Relaxed structures from a DFT study of N on O's site in amorphous In-Ga-Zn oxide (In:Ga:Zn = 3:2:1)

They can include metastable forms and reference structures, such as a clean host or a free molecule. Learned potentials proposed many of the starting structures, and made any amorphous part.

A periodic cell (Ga24In36NO101Zn12, charge +1), relaxed in r2SCAN:
174
Lattice="13.0278 0 0 0 13.0278 0 0 0 13.0278" pbc="T T T"
Ga 2.765 5.627 0.152
O 7.615 5.904 0.156
O 8.611 10.24 0.225
In 6.265 11 0.257
In 3.867 0.889 0.38
O 7.081 2.911 0.373
O 8.942 1.049 0.458
O 9.756 7.897 0.668
O 4.455 6.102 0.78
In 12.816 5.092 0.886
Ga 10.422 9.718 0.851
O 4.091 3.043 0.968
O 11.029 11.467 1.003
Ga 2.879 10.571 1.203
O 5.787 12.909 1.153
In 7.678 8.255 1.329
O 1.139 10.009 1.262
O 1.81 4.806 1.423
In 10.313 2.468 1.483
Zn 7.531 4.51 1.601
O 0.528 12.734 1.673
In 7.375 1.233 1.869
O 3.544 8.701 1.896
O 11.728 3.806 1.955
Ga 2.712 3.299 2.182
O 9.313 5.493 2.165
O 6.555 10.145 2.176
O 3.217 0.787 2.363
O 1.101 2.459 2.361
O 12.378 6.547 2.39
In 12.672 10.974 2.417
O 8.583 2.884 2.6
Ga 4.915 6.074 2.586
O 11.188 9.404 2.621
O 3.89 11.118 2.65
In 10.436 7.278 2.653
Ga 1.446 0.745 2.838
O 5.922 7.637 2.919
Ga 4.987 9.429 2.895
O 11.245 1.348 2.958
O 6.173 4.801 2.986
O 8.603 8.273 3.214
O 8.466 12.865 3.151
In 4.88 12.913 3.251
Zn 2.738 7.842 3.525
O 6.173 1.564 3.574
In 12.554 2.936 3.683
O 3.531 6.101 3.759
Ga 10.16 0.171 3.851
O 3.48 3.218 3.864
Zn 7.613 11.265 3.914
In 9.145 4.374 3.958
O 11.371 11.802 4.114
O 1.03 10.949 4.203
In 12.805 6.355 4.425
In 5.553 3.385 4.455
O 0.689 4.485 4.544
O 1.157 7.887 4.532
O 4.06 9.212 4.502
Zn 2.929 11.025 4.466
O 0.709 0.941 4.561
In 7.23 7.461 4.563
O 11.053 4.15 4.679
O 5.924 11.758 4.726
O 11.039 7.623 4.79
In 10.687 9.752 4.777
Zn 7.815 1.43 4.993
O 3.584 12.853 5.036
In 2.643 4.673 5.143
O 8.694 6.106 5.237
O 8.904 10.688 5.23
O 7.597 3.603 5.256
O 9.662 1.058 5.391
In 12.904 12.162 5.519
In 2.212 1.16 6.033
In 1.081 9.242 6.023
O 6.825 8.904 6.069
O 4.497 4.022 6.22
O 12.279 10.262 6.223
Ga 5.218 12.874 6.188
O 6.415 1.211 6.297
O 6.307 6.275 6.383
In 4.8 9.59 6.381
Ga 11.439 4.318 6.459
Ga 7.757 5.022 6.537
O 12.325 5.973 6.637
O 2.768 10.319 6.616
O 2.467 6.076 6.68
In 10.188 6.965 6.661
Zn 10.566 1.414 7.042
O 12.107 2.715 6.98
O 1.9 2.952 7.081
Zn 4.421 5.938 7.093
O 9.853 4.855 7.248
O 10.119 9.004 7.191
In 8.352 10.228 7.184
O 1.048 12.76 7.153
O 3.846 0.79 7.391
O 5.142 11.408 7.404
Ga 0.976 6.356 7.732
Ga 6.735 7.742 7.656
Zn 7.182 2.013 7.842
O 4.8 7.892 7.8
O 0.509 8.209 7.777
In 3.871 2.963 7.965
O 8.419 6.963 7.997
Zn 11.764 9.534 8.03
O 7.406 4.106 8.071
In 3.076 11.883 8.05
O 11.22 13.021 8.245
O 9.05 1.83 8.278
Ga 0.384 3.099 8.252
O 7.921 11.883 8.436
O 7.095 9.299 8.682
O 0.67 4.87 8.898
O 4.323 4.966 8.909
O 5.665 2.312 9.062
In 9.293 3.861 9.138
In 0.052 12.74 9.157
In 9.435 12.972 9.342
O 2.385 7.158 9.368
Ga 3.964 8.211 9.427
O 12.419 10.563 9.449
In 6.098 11.074 9.37
O 11.283 3.671 9.57
O 4.059 9.989 9.606
O 0.29 1.894 9.691
O 1.962 12.118 9.708
O 3.134 2.288 9.838
In 6.228 4.347 9.776
Ga 8.618 7.05 9.846
Zn 0.848 8.458 9.793
O 12.284 7.391 10.082
O 4.656 12.464 10.138
Ga 4.628 1.249 10.19
O 6.922 6.431 10.197
Ga 3.33 5.772 10.254
In 12.153 5.368 10.473
O 9.748 5.752 10.535
O 7.889 3.389 10.66
O 9.26 8.508 10.775
O 9.793 11.446 10.898
O 9.664 1.232 11.024
O 4.434 7.202 10.964
In 11.547 2.338 11.124
In 3.076 11.091 11.12
In 1.674 2.869 11.16
O 1.293 9.724 11.28
Ga 12.587 10.613 11.277
O 6.906 10.886 11.308
Ga 8.581 10.103 11.356
O 2.582 4.768 11.549
Zn 11.034 7.896 11.48
N 12.906 12.524 11.517
O 5.397 4.767 11.662
O 5.099 1.672 11.91
O 12.935 3.81 11.881
Ga 6.298 6.451 11.952
Ga 8.498 2.428 12.071
O 11.959 0.496 12.167
O 11.646 6.148 12.502
O 11.856 9.364 12.485
O 10.008 3.452 12.624
In 10.077 12.583 12.612
O 1.937 1.549 12.693
Ga 5.395 3.32 12.744
In 9.639 5.614 12.819
O 2.106 7.309 12.78
O 6.257 8.15 12.821
O 4.241 10.207 12.8
In 4.114 8.111 12.948
Ga 1.017 13.014 12.946
Zn 0.773 8.654 12.981
O 2.685 12.098 12.986

A periodic cell (Ga24In36NO101Zn12, charge +1), relaxed in HSE06:
174
Lattice="13.0278 0 0 0 13.0278 0 0 0 13.0278" pbc="T T T"
Ga 2.758 5.634 0.125
O 7.651 5.745 0.088
O 8.681 10.233 0.226
In 6.147 11.076 0.2
In 3.839 0.915 0.389
O 7.072 2.854 0.373
O 8.976 1.042 0.517
O 9.748 7.885 0.674
O 4.434 6.093 0.789
Ga 10.472 9.698 0.819
O 4.063 3.056 0.938
In 12.795 5.133 0.895
O 11.085 11.448 0.971
O 1.138 10.033 1.229
Ga 2.883 10.561 1.18
O 5.78 12.942 1.159
In 7.7 8.411 1.31
O 1.78 4.825 1.385
In 10.298 2.501 1.498
Zn 7.54 4.501 1.609
O 0.541 12.751 1.669
In 7.389 1.231 1.897
O 11.734 3.816 1.928
O 3.528 8.702 1.872
O 6.455 10.087 1.979
Ga 2.697 3.338 2.154
O 9.293 5.506 2.212
O 3.216 0.784 2.363
O 1.108 2.481 2.383
O 12.335 6.557 2.409
In 12.684 10.989 2.395
O 8.578 2.897 2.621
Ga 4.916 6.09 2.587
O 11.209 9.413 2.612
O 3.893 11.126 2.619
In 10.395 7.284 2.652
Ga 1.448 0.765 2.838
Ga 4.975 9.42 2.856
O 11.266 1.403 2.967
O 6.153 4.797 2.964
O 5.904 7.647 2.96
O 8.594 8.327 3.206
In 4.877 12.916 3.243
O 8.501 12.926 3.241
Zn 2.736 7.853 3.521
O 6.157 1.569 3.577
In 12.553 2.992 3.661
O 3.522 6.115 3.748
O 3.48 3.27 3.818
Ga 10.214 0.244 3.892
In 9.134 4.4 3.978
O 11.377 11.828 4.114
O 1.032 10.93 4.176
Zn 7.725 11.494 4.28
In 5.533 3.4 4.42
In 12.781 6.383 4.426
Zn 2.933 11.029 4.438
O 0.678 4.519 4.538
O 1.156 7.883 4.541
O 4.066 9.246 4.482
O 0.736 0.909 4.564
In 7.243 7.504 4.551
O 11.039 4.161 4.681
In 10.719 9.764 4.731
O 5.917 11.768 4.724
O 10.999 7.643 4.796
Zn 7.844 1.52 5.026
O 3.594 12.852 5.032
In 2.638 4.688 5.109
O 7.574 3.626 5.249
O 8.661 6.126 5.25
O 9.695 1.103 5.429
O 8.997 10.664 5.4
In 12.931 12.128 5.495
In 2.202 1.128 6.047
In 1.091 9.23 6.023
O 6.83 8.906 6.074
O 4.472 3.985 6.198
O 12.281 10.231 6.196
Ga 5.21 12.877 6.196
O 6.471 1.145 6.324
O 6.269 6.268 6.376
In 4.808 9.593 6.361
Ga 11.435 4.333 6.456
Ga 7.719 5.042 6.543
O 12.315 5.99 6.612
O 2.768 10.309 6.6
O 2.453 6.043 6.672
In 10.167 6.959 6.665
O 12.1 2.741 6.992
Zn 10.577 1.427 7.1
O 1.901 2.91 7.086
Zn 4.4 5.919 7.088
O 1.032 12.73 7.142
O 9.856 4.871 7.251
In 8.436 10.144 7.328
O 3.842 0.77 7.387
O 10.152 8.918 7.355
O 5.135 11.396 7.4
Ga 6.7 7.732 7.63
Ga 0.959 6.34 7.709
O 4.779 7.903 7.776
O 0.539 8.202 7.776
Zn 7.173 1.999 7.869
In 3.862 2.953 7.962
O 8.369 6.946 7.983
Zn 11.84 9.486 8.042
In 3.073 11.856 8.025
O 7.404 4.098 8.065
Ga 0.393 3.086 8.244
O 11.219 0.036 8.327
O 9.037 1.82 8.317
O 7.955 11.822 8.509
O 7.06 9.264 8.7
O 0.635 4.863 8.865
O 4.329 4.947 8.902
O 5.644 2.306 9.064
In 9.278 3.864 9.134
In 0.06 12.736 9.169
O 2.412 7.139 9.355
Ga 3.978 8.206 9.42
O 12.4 10.6 9.443
In 6.093 11.057 9.374
In 9.432 12.979 9.387
O 11.244 3.666 9.596
O 4.058 9.983 9.599
O 0.289 1.896 9.685
O 1.98 12.117 9.678
O 3.124 2.281 9.833
In 6.228 4.332 9.772
Ga 8.592 7.06 9.828
Zn 0.895 8.392 9.819
O 12.319 7.354 10.077
Ga 4.61 1.237 10.188
O 6.925 6.394 10.203
O 4.678 12.453 10.155
Ga 3.358 5.766 10.253
In 12.155 5.343 10.466
O 9.758 5.794 10.516
O 7.889 3.396 10.658
O 9.24 8.52 10.753
O 4.441 7.199 10.947
O 9.768 11.469 10.933
O 9.635 1.24 11.067
In 11.538 2.324 11.114
In 3.067 11.087 11.093
In 1.667 2.863 11.156
O 1.296 9.727 11.252
Ga 12.599 10.615 11.258
O 6.892 10.857 11.326
Zn 11.026 7.89 11.412
Ga 8.584 10.11 11.376
O 2.57 4.77 11.528
N 12.912 12.518 11.528
O 5.383 4.74 11.654
O 5.066 1.657 11.91
O 12.925 3.792 11.85
Ga 6.34 6.383 11.963
O 11.933 0.45 12.074
Ga 8.495 2.442 12.083
O 11.861 9.342 12.441
O 11.646 6.136 12.49
O 9.998 3.456 12.64
In 10.077 12.581 12.645
O 1.919 1.547 12.688
Ga 5.398 3.296 12.738
In 9.649 5.614 12.776
O 2.132 7.322 12.755
O 6.288 8.046 12.835
O 4.204 10.177 12.753
In 4.157 8.087 12.941
Ga 1.034 12.994 12.941
Zn 0.797 8.667 12.955
O 2.709 12.102 12.964

A periodic cell (Ga24In36NO101Zn12, net moment 1 μB), relaxed in r2SCAN:
174
Lattice="13.0278 0 0 0 13.0278 0 0 0 13.0278" pbc="T T T"
Zn 0.77 8.6 0.006
Ga 2.793 5.597 0.163
O 7.605 5.905 0.16
In 3.713 0.85 0.337
O 8.907 0.982 0.327
O 8.576 10.186 0.258
In 6.26 11.037 0.269
O 7.056 2.889 0.354
O 9.767 7.903 0.664
O 4.483 6.1 0.761
Ga 10.416 9.743 0.831
O 4.008 3.033 0.89
In 12.815 5.117 0.882
O 11.074 11.477 0.948
Ga 2.819 10.661 1.182
O 5.775 12.925 1.153
In 7.682 8.274 1.317
O 1.137 9.942 1.324
In 10.508 2.332 1.353
O 1.81 4.806 1.435
Zn 7.553 4.462 1.565
O 0.551 12.695 1.739
In 7.435 1.218 1.823
O 3.553 8.695 1.901
O 11.695 3.861 1.972
Ga 2.695 3.279 2.166
O 9.287 5.544 2.174
O 6.541 10.172 2.194
O 3.212 0.822 2.366
O 1.084 2.441 2.375
O 12.391 6.588 2.381
In 12.675 10.95 2.438
O 8.704 2.854 2.472
Ga 4.947 6.081 2.567
In 10.434 7.298 2.649
O 11.158 9.434 2.615
O 3.858 11.142 2.637
Ga 1.45 0.735 2.883
O 5.937 7.648 2.916
Ga 4.969 9.448 2.886
O 11.272 1.367 3.039
O 6.192 4.79 2.956
O 8.493 12.844 3.117
O 8.608 8.312 3.216
In 4.892 12.938 3.217
O 6.221 1.574 3.544
Zn 2.732 7.849 3.495
In 12.547 2.968 3.681
O 3.566 6.123 3.748
O 3.504 3.241 3.824
Ga 10.161 0.175 3.86
In 9.184 4.319 3.885
Zn 7.603 11.251 3.87
O 11.365 11.795 4.129
O 1.033 10.926 4.252
In 5.571 3.382 4.429
In 12.8 6.359 4.419
O 0.707 4.499 4.535
In 7.251 7.448 4.547
O 1.181 7.862 4.547
O 4.052 9.244 4.501
Zn 2.937 11.05 4.464
O 0.719 0.921 4.601
O 11.063 4.173 4.693
O 5.929 11.791 4.702
O 11.039 7.629 4.785
In 10.659 9.756 4.785
Zn 7.787 1.403 4.978
O 3.587 12.875 5.026
In 2.671 4.691 5.098
O 7.626 3.586 5.213
O 8.707 6.082 5.218
O 8.878 10.702 5.226
O 9.623 1.036 5.398
In 12.881 12.152 5.552
In 1.092 9.258 6.006
In 2.195 1.128 6.084
O 6.819 8.884 6.058
O 4.502 4.002 6.198
O 12.267 10.236 6.221
Ga 5.205 12.867 6.18
O 6.392 1.219 6.297
O 6.323 6.249 6.384
In 4.793 9.578 6.386
Ga 11.439 4.314 6.473
Ga 7.78 4.987 6.511
O 12.327 5.965 6.627
In 10.171 6.954 6.646
O 2.495 6.045 6.671
O 2.775 10.317 6.659
Zn 10.56 1.399 7.023
O 12.092 2.707 7.001
O 1.882 2.927 7.115
Zn 4.442 5.921 7.09
O 10.098 9 7.16
In 8.33 10.232 7.175
O 1.033 12.73 7.187
O 9.853 4.851 7.258
O 3.84 0.765 7.413
O 5.161 11.396 7.394
Ga 6.738 7.729 7.645
Ga 0.99 6.33 7.694
O 0.532 8.176 7.741
Zn 7.191 1.994 7.844
O 4.803 7.883 7.805
In 3.87 2.964 7.952
O 8.421 6.972 8.009
Zn 11.755 9.482 8.013
O 7.428 4.087 8.062
In 3.095 11.862 8.12
O 11.213 12.941 8.155
O 9.062 1.811 8.271
Ga 0.362 3.091 8.288
O 7.923 11.881 8.447
O 7.075 9.298 8.668
O 0.675 4.875 8.887
O 4.353 4.956 8.901
O 5.66 2.303 9.052
In 9.321 3.835 9.151
In 13.024 12.712 9.168
In 9.466 12.956 9.33
O 2.406 7.138 9.355
Ga 3.961 8.222 9.43
O 12.467 10.473 9.421
In 6.096 11.068 9.376
O 11.314 3.693 9.592
O 4.025 10.002 9.618
O 0.271 1.89 9.737
Zn 0.856 8.418 9.746
O 1.91 12.128 9.748
O 3.126 2.293 9.822
In 6.261 4.325 9.777
Ga 8.606 7.057 9.861
O 12.239 7.431 10.048
O 4.609 12.456 10.069
Ga 4.61 1.24 10.165
Ga 3.368 5.772 10.246
O 6.919 6.411 10.213
In 12.147 5.419 10.458
O 9.727 5.747 10.532
O 7.896 3.257 10.618
O 9.236 8.531 10.783
O 9.794 11.471 10.919
O 9.87 1.225 10.963
O 4.44 7.211 10.969
In 11.616 2.435 11.231
In 1.694 2.909 11.153
Ga 12.689 10.491 11.249
In 3.02 11.104 11.163
O 1.36 9.605 11.28
O 6.895 10.899 11.317
Ga 8.587 10.143 11.392
O 2.651 4.762 11.547
Zn 11.002 7.903 11.491
N 12.841 12.36 11.477
O 5.422 4.724 11.655
O 5.024 1.61 11.908
O 13.01 3.958 11.869
Ga 6.275 6.437 11.972
Ga 8.531 2.396 12.077
O 11.63 6.18 12.5
O 11.888 9.328 12.493
In 10.37 12.721 12.509
O 9.975 3.499 12.608
O 1.807 1.566 12.678
Ga 5.371 3.258 12.726
In 9.634 5.621 12.847
O 2.112 7.272 12.808
O 6.236 8.15 12.827
O 4.22 10.246 12.819
Ga 0.567 0.242 12.995
O 11.855 1.232 12.973
In 4.096 8.136 12.954
O 2.53 12.121 12.972

A periodic cell (Ga24In36NO101Zn12, net moment 1 μB), relaxed in HSE06:
174
Lattice="13.0278 0 0 0 13.0278 0 0 0 13.0278" pbc="T T T"
Ga 2.785 5.607 0.14
O 7.632 5.739 0.083
In 6.151 11.11 0.216
In 3.657 0.876 0.339
O 8.666 10.209 0.251
O 8.909 0.994 0.373
O 7.031 2.84 0.354
O 9.752 7.898 0.671
O 4.465 6.085 0.774
Ga 10.47 9.733 0.803
O 3.964 3.045 0.854
In 12.795 5.149 0.872
O 11.14 11.468 0.917
Ga 2.832 10.661 1.155
O 5.781 12.954 1.17
In 7.7 8.426 1.31
O 1.148 9.962 1.3
In 10.491 2.354 1.354
O 1.778 4.83 1.401
Zn 7.55 4.444 1.564
O 0.57 12.713 1.739
In 7.437 1.223 1.855
O 11.693 3.875 1.935
O 3.545 8.692 1.881
O 6.457 10.11 2.001
Ga 2.676 3.321 2.141
O 9.264 5.562 2.204
O 3.215 0.822 2.369
O 1.088 2.461 2.396
O 12.351 6.591 2.391
In 12.698 10.963 2.417
O 8.698 2.868 2.487
Ga 4.95 6.095 2.571
In 10.401 7.308 2.643
O 11.186 9.446 2.606
O 3.868 11.148 2.609
Ga 4.964 9.441 2.849
Ga 1.457 0.756 2.89
O 6.171 4.781 2.938
O 11.296 1.416 3.034
O 5.928 7.653 2.956
O 8.607 8.365 3.213
In 4.892 12.94 3.207
O 8.54 12.89 3.171
Zn 2.737 7.86 3.492
O 6.211 1.579 3.564
In 12.54 3.032 3.647
O 3.562 6.135 3.743
O 3.5 3.291 3.781
Ga 10.215 0.241 3.888
In 9.166 4.349 3.892
O 11.377 11.82 4.13
O 1.043 10.904 4.23
Zn 7.721 11.475 4.2
In 5.545 3.398 4.399
In 12.782 6.393 4.411
Zn 2.949 11.052 4.439
O 0.693 4.535 4.525
In 7.269 7.492 4.537
O 4.07 9.274 4.485
O 0.755 0.883 4.607
O 1.186 7.86 4.556
O 11.041 4.177 4.686
In 10.697 9.764 4.746
O 5.929 11.796 4.692
O 11.005 7.644 4.781
Zn 7.812 1.503 5.018
O 3.606 12.872 5.024
In 2.661 4.707 5.067
O 7.603 3.611 5.204
O 8.674 6.101 5.229
O 9.65 1.08 5.418
O 8.969 10.677 5.382
In 12.913 12.117 5.53
In 1.112 9.248 6.009
In 2.19 1.091 6.104
O 6.83 8.88 6.067
O 4.472 3.963 6.178
O 12.277 10.203 6.194
Ga 5.205 12.865 6.186
O 6.447 1.153 6.332
O 6.289 6.236 6.389
In 4.806 9.576 6.371
Ga 11.428 4.326 6.46
Ga 7.747 5.004 6.519
O 12.31 5.98 6.596
In 10.15 6.947 6.644
O 2.784 10.305 6.648
O 2.475 6.01 6.667
O 12.079 2.734 7.01
Zn 10.566 1.408 7.066
O 1.878 2.881 7.128
Zn 4.42 5.901 7.09
O 1.017 12.701 7.176
O 9.851 4.863 7.256
O 10.137 8.922 7.291
In 8.413 10.147 7.307
O 3.84 0.743 7.411
O 5.167 11.381 7.387
Ga 6.708 7.712 7.627
Ga 0.961 6.31 7.665
O 0.561 8.166 7.743
O 4.786 7.891 7.786
Zn 7.179 1.976 7.883
In 3.855 2.955 7.953
O 8.382 6.957 7.998
Zn 11.834 9.425 8.022
O 7.427 4.075 8.059
In 3.114 11.832 8.108
O 11.214 12.975 8.212
O 9.051 1.797 8.304
Ga 0.361 3.078 8.281
O 7.966 11.813 8.518
O 7.046 9.262 8.687
O 0.625 4.871 8.853
O 4.356 4.935 8.896
O 5.635 2.299 9.059
In 9.303 3.833 9.146
In 0.006 12.702 9.171
O 2.441 7.122 9.354
Ga 3.981 8.217 9.43
O 12.436 10.514 9.416
In 6.099 11.05 9.382
In 9.475 12.957 9.363
O 11.269 3.684 9.62
O 4.032 9.997 9.616
O 0.257 1.897 9.738
O 1.928 12.114 9.711
O 3.109 2.286 9.823
In 6.258 4.309 9.773
Ga 8.586 7.064 9.846
Zn 0.905 8.342 9.78
O 12.267 7.401 10.043
O 4.631 12.445 10.066
Ga 4.587 1.227 10.165
O 6.925 6.371 10.215
Ga 3.402 5.764 10.253
In 12.13 5.4 10.447
O 9.738 5.784 10.516
O 7.89 3.257 10.617
O 9.221 8.544 10.76
O 9.799 11.492 10.949
O 9.836 1.223 11.002
O 4.46 7.206 10.959
In 1.675 2.909 11.148
In 3.008 11.1 11.142
In 11.59 2.43 11.236
Ga 12.688 10.49 11.227
O 1.355 9.61 11.252
O 6.895 10.885 11.334
Zn 10.995 7.898 11.439
Ga 8.601 10.155 11.406
O 2.628 4.768 11.529
N 12.879 12.357 11.472
O 5.396 4.695 11.641
O 12.99 3.951 11.848
O 4.98 1.589 11.912
Ga 6.311 6.374 11.976
Ga 8.518 2.403 12.088
O 11.62 6.176 12.489
O 11.892 9.31 12.458
O 9.961 3.499 12.617
In 10.323 12.719 12.556
O 1.764 1.57 12.673
Ga 5.359 3.233 12.719
In 9.639 5.625 12.824
O 2.145 7.291 12.782
O 6.277 8.049 12.843
O 4.199 10.21 12.773
Ga 0.507 0.273 13.009
O 11.818 1.228 12.969
In 4.146 8.11 12.956
Zn 0.805 8.621 13.008
O 2.58 12.121 12.951

A periodic cell (Ga24In36NO101Zn12, charge -1), relaxed in r2SCAN:
174
Lattice="13.0278 0 0 0 13.0278 0 0 0 13.0278" pbc="T T T"
Zn 0.761 8.591 0.003
Ga 2.774 5.576 0.161
O 7.591 5.962 0.17
In 3.691 0.844 0.305
O 8.798 0.929 0.258
O 8.527 10.162 0.261
In 6.262 11.018 0.263
O 7.021 2.927 0.364
O 9.774 7.915 0.66
O 3.954 3.05 0.849
O 4.461 6.089 0.762
In 12.792 5.112 0.873
Ga 10.382 9.751 0.851
O 11.015 11.467 0.998
O 5.758 12.908 1.137
Ga 2.812 10.675 1.155
In 10.545 2.323 1.33
In 7.671 8.23 1.298
O 1.145 9.922 1.323
O 1.791 4.812 1.45
Zn 7.557 4.466 1.556
O 0.591 12.654 1.7
In 7.429 1.22 1.788
O 3.549 8.668 1.906
O 11.652 3.912 2.013
Ga 2.681 3.273 2.165
O 9.246 5.562 2.187
O 6.534 10.175 2.212
O 3.207 0.837 2.345
O 1.063 2.436 2.344
O 12.393 6.603 2.375
In 12.659 10.943 2.405
O 8.729 2.833 2.451
Ga 4.937 6.072 2.562
In 10.43 7.293 2.645
O 11.159 9.413 2.633
O 3.843 11.13 2.626
Ga 1.44 0.727 2.845
O 6.179 4.777 2.947
O 5.936 7.634 2.904
Ga 4.961 9.437 2.876
O 11.274 1.392 3.091
O 8.601 8.313 3.198
In 4.885 12.927 3.184
O 8.469 12.883 3.177
O 6.203 1.572 3.501
Zn 2.72 7.84 3.491
In 12.545 2.981 3.679
O 3.497 3.231 3.821
O 3.568 6.12 3.757
Zn 7.597 11.224 3.842
Ga 10.171 0.18 3.874
In 9.202 4.296 3.865
O 11.369 11.791 4.123
O 1.026 10.898 4.245
In 5.58 3.362 4.423
In 12.785 6.346 4.412
Zn 2.929 11.041 4.445
O 0.715 4.496 4.528
In 7.255 7.442 4.532
O 4.051 9.236 4.495
O 0.734 0.911 4.572
O 1.18 7.839 4.56
O 11.071 4.21 4.707
O 5.932 11.798 4.684
O 11.035 7.626 4.792
In 10.67 9.755 4.782
Zn 7.789 1.322 4.918
O 3.582 12.866 5.003
In 2.675 4.687 5.096
O 7.636 3.583 5.194
O 8.711 6.083 5.217
O 8.876 10.686 5.208
O 9.624 1.004 5.428
In 12.895 12.151 5.531
O 6.817 8.883 6.04
In 1.087 9.256 5.998
In 2.199 1.134 6.055
Ga 5.203 12.872 6.149
O 6.381 1.236 6.244
O 4.51 4.001 6.187
O 12.269 10.244 6.229
O 6.321 6.252 6.37
In 4.796 9.582 6.374
Ga 11.435 4.323 6.49
Ga 7.778 4.984 6.488
O 12.336 5.97 6.629
In 10.165 6.96 6.649
O 2.774 10.313 6.643
O 2.498 6.042 6.67
Zn 10.568 1.393 7.038
O 12.093 2.712 6.999
O 1.885 2.933 7.091
Zn 4.445 5.924 7.077
O 10.107 9.009 7.172
In 8.335 10.235 7.164
O 1.029 12.746 7.165
O 9.859 4.864 7.279
O 3.843 0.777 7.381
O 5.16 11.406 7.372
Ga 6.736 7.733 7.629
Ga 0.99 6.33 7.688
O 0.538 8.184 7.748
Zn 7.18 2.021 7.787
O 4.801 7.886 7.794
In 3.869 2.967 7.939
O 7.419 4.101 8.042
O 8.42 6.991 8.001
Zn 11.765 9.499 8.027
In 3.098 11.873 8.084
O 9.041 1.831 8.231
O 11.216 12.971 8.217
Ga 0.372 3.082 8.278
O 7.919 11.888 8.425
O 7.068 9.307 8.645
O 0.67 4.872 8.876
O 4.35 4.964 8.888
O 5.661 2.308 9.027
In 9.31 3.815 9.159
In 0.015 12.714 9.192
O 2.41 7.134 9.349
In 9.432 12.979 9.341
Ga 3.963 8.226 9.423
O 12.457 10.52 9.431
In 6.096 11.078 9.362
O 11.308 3.695 9.612
O 4.037 10.006 9.606
O 0.283 1.88 9.718
O 1.927 12.114 9.703
O 3.126 2.31 9.81
In 6.253 4.342 9.76
Zn 0.87 8.402 9.757
Ga 8.606 7.079 9.851
O 12.235 7.452 10.053
O 4.619 12.473 10.051
Ga 4.613 1.257 10.156
Ga 3.373 5.769 10.245
O 6.915 6.437 10.198
In 12.137 5.436 10.455
O 9.725 5.768 10.515
O 7.866 3.317 10.626
O 9.235 8.55 10.779
O 9.757 1.295 10.904
O 9.777 11.496 10.93
O 4.435 7.215 10.96
In 1.67 2.912 11.142
In 3.03 11.118 11.145
Ga 12.722 10.502 11.248
In 11.576 2.462 11.265
O 1.377 9.602 11.27
O 6.882 10.893 11.3
Ga 8.585 10.167 11.395
O 2.667 4.748 11.54
Zn 10.999 7.927 11.509
O 12.786 12.299 11.521
O 5.415 4.748 11.642
O 5.023 1.63 11.898
O 0.003 4.031 11.862
Ga 6.265 6.458 11.953
Ga 8.502 2.376 12.055
O 11.604 6.2 12.501
O 11.9 9.356 12.496
In 10.432 12.756 12.488
O 1.8 1.51 12.604
O 9.895 3.538 12.618
Ga 5.348 3.282 12.72
In 9.609 5.625 12.816
O 2.092 7.253 12.792
O 6.21 8.16 12.82
O 4.226 10.217 12.812
O 2.577 12.102 12.949
Ga 0.406 0.351 12.995
N 11.799 1.292 12.972
In 4.071 8.123 12.954
